Relaxed crystal structures

In15ReSe16S8 (P1), relaxed in r2SCAN+rVV10:
{"group": "P1", "cell": {"a": 10.624, "b": 13.991, "c": 10.368, "alpha": 111.77, "beta": 90.66, "gamma": 111.85}, "sites": [["Re", "1a", 0.8574, 0.4925, 0.1293], ["In", "1a", 0.7507, 0.7531, 0.2357], ["In", "1a", 0.1159, 0.5012, 0.8616], ["In", "1a", 0.5006, 0.7505, 0.002], ["In", "1a", 0.6261, 0.0006, 0.3854], ["In", "1a", 0.5028, 0.2571, 0.4977], ["In", "1a", 0.8822, 0.0017, 0.1179], ["In", "1a", 0.2582, 0.2474, 0.2598], ["In", "1a", 0.3551, 0.4949, 0.6316], ["In", "1a", 0.2409, 0.7469, 0.7307], ["In", "1a", 0.6174, 0.5167, 0.3715], ["In", "1a", 0.0021, 0.7563, 0.4983], ["In", "1a", 0.1222, 0, 0.8807], ["In", "1a", 1.0143, 0.2588, 0.9979], ["In", "1a", 0.3792, 0.0006, 0.6147], ["In", "1a", 0.7529, 0.2485, 0.7616], ["Se", "1a", 0.5183, 0.7817, 0.2718], ["Se", "1a", 0.6577, 0.5313, 0.1174], ["Se", "1a", 0.7625, 0.783, -0.0024], ["Se", "1a", 0.3795, 0.5329, 0.9029], ["Se", "1a", 0.2645, 0.2778, 0.528], ["Se", "1a", 0.3992, 0.0379, 0.3819], ["Se", "1a", 0.5223, 0.2939, 0.2665], ["Se", "1a", 0.1436, 0.029, 0.1485], ["Se", "1a", 0.0116, 0.7819, 0.7656], ["Se", "1a", 0.1239, 0.5281, 0.6226], ["Se", "1a", 0.2632, 0.7822, 0.4975], ["Se", "1a", 0.8811, 0.5366, 0.3763], ["Se", "1a", 0.7836, 0.2942, 0.037], ["Se", "1a", 0.8966, 0.0399, 0.886], ["Se", "1a", 0.0152, 0.2813, 0.7563], ["Se", "1a", 0.6402, 0.03, 0.6539], ["S", "1a", 0.941, 0.8817, 0.4274], ["S", "1a", 0.0631, 0.5895, 0.1001], ["S", "1a", 0.6893, 0.3748, 0.6952], ["S", "1a", 0.8155, 0.1206, 0.3148], ["S", "1a", 0.4224, 0.8687, 0.933], ["S", "1a", 0.5381, 0.6258, 0.5706], ["S", "1a", 0.2009, 0.3764, 0.1935], ["S", "1a", 0.3102, 0.1203, 0.8089]]}

MnIn15Se16S8 (P1), relaxed in r2SCAN+rVV10:
{"group": "P1", "cell": {"a": 10.147, "b": 13.943, "c": 10.717, "alpha": 112.47, "beta": 90.21, "gamma": 110.57}, "sites": [["Mn", "1a", 0.8679, 0.5079, 0.1309], ["In", "1a", 0.7436, 0.747, 0.2465], ["In", "1a", 0.138, 0.4931, 0.8724], ["In", "1a", 0.5059, 0.7472, 0.0052], ["In", "1a", 0.6111, -0.0065, 0.3815], ["In", "1a", 0.4882, 0.2448, 0.489], ["In", "1a", 0.8823, 0.002, 0.1296], ["In", "1a", 0.2587, 0.2503, 0.2465], ["In", "1a", 0.3649, 0.4995, 0.6231], ["In", "1a", 0.2364, 0.7525, 0.7544], ["In", "1a", 0.6362, 0.4943, 0.3704], ["In", "1a", 0.011, 0.7535, 0.503], ["In", "1a", 0.1052, 0.0022, 0.8774], ["In", "1a", 0.9851, 0.2575, 1.0018], ["In", "1a", 0.3807, 0.003, 0.6281], ["In", "1a", 0.7615, 0.2535, 0.748], ["Se", "1a", 0.499, 0.7753, 0.2642], ["Se", "1a", 0.6382, 0.5278, 0.1408], ["Se", "1a", 0.7807, 0.7836, 0.0217], ["Se", "1a", 0.4128, 0.5297, 0.8822], ["Se", "1a", 0.2494, 0.2824, 0.5067], ["Se", "1a", 0.3701, 0.0279, 0.3949], ["Se", "1a", 0.5308, 0.277, 0.2616], ["Se", "1a", 0.155, 0.0323, 0.1357], ["Se", "1a", -0.0061, 0.7841, 0.761], ["Se", "1a", 0.1232, 0.5344, 0.6511], ["Se", "1a", 0.2836, 0.7848, 0.5277], ["Se", "1a", 0.9106, 0.5366, 0.3748], ["Se", "1a", 0.7526, 0.3002, 0.0092], ["Se", "1a", 0.867, 0.039, 0.9064], ["Se", "1a", 0.0317, 0.2757, 0.7657], ["Se", "1a", 0.6531, 0.0347, 0.6439], ["S", "1a", 0.9352, 0.8742, 0.4347], ["S", "1a", 0.075, 0.6021, 0.0817], ["S", "1a", 0.6868, 0.3705, 0.6705], ["S", "1a", 0.8062, 0.1186, 0.3212], ["S", "1a", 0.4274, 0.8709, 0.9454], ["S", "1a", 0.5565, 0.6181, 0.5513], ["S", "1a", 0.1865, 0.3749, 0.1838], ["S", "1a", 0.2988, 0.1232, 0.8105]]}

In15TcSe16S8 (P1), relaxed in r2SCAN+rVV10:
{"group": "P1", "cell": {"a": 10.01, "b": 13.916, "c": 10.857, "alpha": 112.26, "beta": 90.33, "gamma": 110.21}, "sites": [["Tc", "1a", 0.8679, 0.5062, 0.1311], ["In", "1a", 0.7418, 0.7451, 0.2493], ["In", "1a", 0.1502, 0.49, 0.8715], ["In", "1a", 0.513, 0.744, 0.0002], ["In", "1a", 0.6081, -0.0098, 0.3739], ["In", "1a", 0.4886, 0.2429, 0.4827], ["In", "1a", 0.8855, 0.0007, 0.1283], ["In", "1a", 0.2612, 0.2523, 0.2424], ["In", "1a", 0.3679, 0.5002, 0.621], ["In", "1a", 0.2404, 0.7525, 0.7547], ["In", "1a", 0.6415, 0.4956, 0.3757], ["In", "1a", 0.0138, 0.7562, 0.5067], ["In", "1a", 0.1082, 0.0034, 0.8768], ["In", "1a", 0.9815, 0.2548, 0.9966], ["In", "1a", 0.3865, 0.0036, 0.6283], ["In", "1a", 0.7697, 0.2508, 0.7324], ["Se", "1a", 0.4933, 0.7732, 0.2553], ["Se", "1a", 0.6277, 0.5267, 0.1494], ["Se", "1a", 0.7918, 0.783, 0.0285], ["Se", "1a", 0.4275, 0.5274, 0.8738], ["Se", "1a", 0.2489, 0.2839, 0.4992], ["Se", "1a", 0.3656, 0.0274, 0.3977], ["Se", "1a", 0.5367, 0.2784, 0.2609], ["Se", "1a", 0.1624, 0.0347, 0.1319], ["Se", "1a", -0.0045, 0.7859, 0.7611], ["Se", "1a", 0.1238, 0.5352, 0.657], ["Se", "1a", 0.2895, 0.7858, 0.5312], ["Se", "1a", 0.9195, 0.5401, 0.3769], ["Se", "1a", 0.7457, 0.2986, -0.0101], ["Se", "1a", 0.8639, 0.0371, 0.9072], ["Se", "1a", 0.0417, 0.2729, 0.7653], ["Se", "1a", 0.6613, 0.0324, 0.6329], ["S", "1a", 0.9314, 0.874, 0.4373], ["S", "1a", 0.0889, 0.5943, 0.0833], ["S", "1a", 0.6939, 0.3683, 0.6564], ["S", "1a", 0.804, 0.1163, 0.3145], ["S", "1a", 0.4353, 0.869, 0.9409], ["S", "1a", 0.5613, 0.6206, 0.5532], ["S", "1a", 0.1806, 0.3737, 0.1794], ["S", "1a", 0.3047, 0.1231, 0.8103]]}

In15CrSe16S8 (Cm), relaxed in r2SCAN+rVV10:
{"group": "Cm", "cell": {"a": 14.865, "b": 14.782, "c": 13.856, "beta": 121.56}, "sites": [["In", "2a", 0, 0, 0], ["In", "2a", 0.2431, 0, 0.017], ["In", "2a", 0.4964, 0, 0.0043], ["In", "4b", 0.2196, 0.257, 0.5078], ["In", "4b", 0.2306, 0.1311, 0.263], ["In", "4b", 0.236, 0.3702, 0.2598], ["In", "4b", 0.2428, 0.1194, 0.7604], ["In", "4b", 0.2444, 0.3804, 0.772], ["In", "4b", 0.4868, 0.2532, 0.5189], ["Cr", "2a", 0.744, 0, 0.0302], ["Se", "2a", 0.1315, 0, 0.7978], ["Se", "2a", 0.386, 0, 0.7847], ["Se", "2a", 0.645, 0, 0.825], ["Se", "2a", 0.8823, 0, 0.7814], ["Se", "4b", 0.1152, 0.2551, 0.2879], ["Se", "4b", 0.1179, 0.381, 0.5524], ["Se", "4b", 0.1233, 0.1207, 0.5415], ["Se", "4b", 0.1359, 0.1315, 0.0435], ["Se", "4b", 0.1387, 0.3761, 0.0401], ["Se", "4b", 0.3808, 0.2473, 0.2989], ["S", "2a", 0.2844, 0, 0.3844], ["S", "2a", 0.4328, 0, 0.1333], ["S", "2a", 0.7978, 0, 0.384], ["S", "2a", 0.9183, 0, 0.1117], ["S", "4b", 0.309, 0.2465, 0.8882], ["S", "4b", 0.4093, 0.2598, 0.6341]]}

In15VSe16S8 (Cm), relaxed in r2SCAN+rVV10:
{"group": "Cm", "cell": {"a": 14.756, "b": 14.826, "c": 13.938, "beta": 121.41}, "sites": [["In", "2a", 0, 0, 0], ["In", "2a", 0.244, 0, 0.0067], ["In", "2a", 0.5044, 0, 0.9978], ["In", "4b", 0.232, 0.2545, 0.5022], ["In", "4b", 0.2404, 0.1308, 0.2562], ["In", "4b", 0.2453, 0.3701, 0.2533], ["In", "4b", 0.2473, 0.1191, 0.7531], ["In", "4b", 0.248, 0.3797, 0.7604], ["In", "4b", 0.4966, 0.2517, 0.5087], ["V", "2a", 0.7397, 0, 0.0109], ["Se", "2a", 0.1342, 0, 0.7889], ["Se", "2a", 0.3924, 0, 0.7799], ["Se", "2a", 0.6441, 0, 0.8066], ["Se", "2a", 0.8907, 0, 0.782], ["Se", "4b", 0.1261, 0.2541, 0.284], ["Se", "4b", 0.1296, 0.3811, 0.542], ["Se", "4b", 0.1328, 0.1202, 0.5352], ["Se", "4b", 0.1379, 0.13, 0.038], ["Se", "4b", 0.1461, 0.3725, 0.0348], ["Se", "4b", 0.3903, 0.2474, 0.2904], ["S", "2a", 0.2959, 0, 0.3768], ["S", "2a", 0.4356, 0, 0.1219], ["S", "2a", 0.8051, 0, 0.3756], ["S", "2a", 0.9188, 0, 0.1129], ["S", "4b", 0.311, 0.2472, 0.8778], ["S", "4b", 0.4224, 0.2563, 0.627]]}

In15WSe16S8 (P1), relaxed in r2SCAN+rVV10:
{"group": "P1", "cell": {"a": 10.359, "b": 13.879, "c": 10.64, "alpha": 113, "beta": 90.86, "gamma": 110.95}, "sites": [["W", "1a", 0.8362, 0.4817, 0.148], ["In", "1a", 0.7621, 0.7585, 0.2474], ["In", "1a", 0.1272, 0.5066, 0.9082], ["In", "1a", 0.5285, 0.7314, -0.0398], ["In", "1a", 0.6306, 0.0019, 0.3673], ["In", "1a", 0.483, 0.2511, 0.5055], ["In", "1a", 0.8994, -0.0062, 0.1155], ["In", "1a", 0.2612, 0.2621, 0.2686], ["In", "1a", 0.3259, 0.4729, 0.6611], ["In", "1a", 0.2595, 0.7436, 0.7403], ["In", "1a", 0.6614, 0.5701, 0.4724], ["In", "1a", 0.0237, 0.7502, 0.4951], ["In", "1a", 0.1285, 0.0057, 0.8685], ["In", "1a", 0.9808, 0.2469, 1.0114], ["In", "1a", 0.3889, -0.0082, 0.6048], ["In", "1a", 0.7496, 0.2515, 0.7553], ["Se", "1a", 0.5259, 0.784, 0.2487], ["Se", "1a", 0.6445, 0.539, 0.1852], ["Se", "1a", 0.7983, 0.7716, 0.0083], ["Se", "1a", 0.3841, 0.5201, 0.9298], ["Se", "1a", 0.2291, 0.258, 0.5163], ["Se", "1a", 0.3914, 0.0304, 0.3792], ["Se", "1a", 0.5326, 0.3303, 0.3188], ["Se", "1a", 0.1725, 0.0412, 0.1315], ["Se", "1a", 0.0226, 0.7854, 0.7565], ["Se", "1a", 0.104, 0.5279, 0.6738], ["Se", "1a", 0.2889, 0.7703, 0.507], ["Se", "1a", 0.9122, 0.5248, 0.3809], ["Se", "1a", 0.7364, 0.2768, 0.0195], ["Se", "1a", 0.8824, 0.0274, 0.8877], ["Se", "1a", 0.0167, 0.285, 0.7866], ["Se", "1a", 0.6596, 0.0324, 0.6329], ["S", "1a", 0.9661, 0.8799, 0.4296], ["S", "1a", -0.0168, 0.5928, 0.0609], ["S", "1a", 0.6657, 0.376, 0.7088], ["S", "1a", 0.8305, 0.1202, 0.3062], ["S", "1a", 0.4243, 0.8622, 0.9558], ["S", "1a", 0.5138, 0.6397, 0.6662], ["S", "1a", 0.167, 0.3772, 0.2069], ["S", "1a", 0.3149, 0.1193, 0.7897]]}

In15WSe16S8 (Cm), relaxed in r2SCAN+rVV10:
{"group": "Cm", "cell": {"a": 14.479, "b": 14.733, "c": 13.907, "beta": 120.94}, "sites": [["In", "2a", 0.9673, 0, 0.9958], ["In", "2a", 0.2298, 0, 0.0015], ["In", "2a", 0.5037, 0, 0.9902], ["In", "4b", 0.2118, 0.2596, 0.4914], ["In", "4b", 0.2239, 0.1303, 0.2509], ["In", "4b", 0.2534, 0.3809, 0.755], ["In", "4b", 0.2486, 0.119, 0.7481], ["In", "4b", 0.2408, 0.372, 0.2556], ["In", "4b", 0.4848, 0.254, 0.514], ["W", "2a", 0.7906, 0, 0.0433], ["Se", "2a", 0.1332, 0, 0.7846], ["Se", "2a", 0.3967, 0, 0.7722], ["Se", "2a", 0.6635, 0, 0.828], ["Se", "2a", 0.8952, 0, 0.773], ["Se", "4b", 0.1086, 0.2593, 0.2742], ["Se", "4b", 0.1118, 0.3838, 0.5418], ["Se", "4b", 0.1219, 0.1197, 0.5312], ["Se", "4b", 0.1195, 0.1284, 0.0344], ["Se", "4b", 0.1646, 0.3802, 0.0392], ["Se", "4b", 0.3827, 0.2444, 0.296], ["S", "2a", 0.2752, 0, 0.373], ["S", "2a", 0.4266, 0, 0.1098], ["S", "2a", 0.7884, 0, 0.3805], ["S", "2a", 0.9286, 0, 0.2098], ["S", "4b", 0.3102, 0.2475, 0.8727], ["S", "4b", 0.4029, 0.2635, 0.626]]}

In15ReSe16S8 (P1), relaxed in r2SCANh:
{"group": "P1", "cell": {"a": 10.578, "b": 14.203, "c": 10.587, "alpha": 112.1, "beta": 90.41, "gamma": 111.54}, "sites": [["Re", "1a", 0.8616, 0.4959, 0.1316], ["In", "1a", 0.7505, 0.7532, 0.2415], ["In", "1a", 0.1236, 0.4991, 0.866], ["In", "1a", 0.5048, 0.7496, 0.0038], ["In", "1a", 0.6218, -0.0003, 0.3841], ["In", "1a", 0.4973, 0.2531, 0.4977], ["In", "1a", 0.8836, 0.0016, 0.1208], ["In", "1a", 0.2611, 0.2478, 0.2566], ["In", "1a", 0.3584, 0.4963, 0.6302], ["In", "1a", 0.2415, 0.7487, 0.7386], ["In", "1a", 0.6255, 0.5094, 0.3732], ["In", "1a", 0.005, 0.7527, 0.5], ["In", "1a", 0.1186, -0.0004, 0.8802], ["In", "1a", 1.0089, 0.2565, 0.9988], ["In", "1a", 0.3809, 0, 0.6191], ["In", "1a", 0.7554, 0.2502, 0.7596], ["Se", "1a", 0.5177, 0.784, 0.2694], ["Se", "1a", 0.6583, 0.5352, 0.1317], ["Se", "1a", 0.7697, 0.7859, 0.0103], ["Se", "1a", 0.3896, 0.5347, 0.8966], ["Se", "1a", 0.2626, 0.2819, 0.5211], ["Se", "1a", 0.3935, 0.0373, 0.3912], ["Se", "1a", 0.5265, 0.2908, 0.2719], ["Se", "1a", 0.1475, 0.0327, 0.1444], ["Se", "1a", 0.0116, 0.7846, 0.7643], ["Se", "1a", 0.1281, 0.5332, 0.6366], ["Se", "1a", 0.27, 0.7847, 0.511], ["Se", "1a", 0.8914, 0.5361, 0.3737], ["Se", "1a", 0.7835, 0.2999, 0.0311], ["Se", "1a", 0.8929, 0.0406, 0.8945], ["Se", "1a", 0.0193, 0.2828, 0.7636], ["Se", "1a", 0.6456, 0.0347, 0.6496], ["S", "1a", 0.9398, 0.8741, 0.4303], ["S", "1a", 0.0675, 0.5872, 0.097], ["S", "1a", 0.6848, 0.3686, 0.6891], ["S", "1a", 0.8106, 0.1153, 0.3126], ["S", "1a", 0.4247, 0.8642, 0.9348], ["S", "1a", 0.5424, 0.6181, 0.5633], ["S", "1a", 0.1996, 0.3698, 0.1861], ["S", "1a", 0.3075, 0.1153, 0.8089]]}
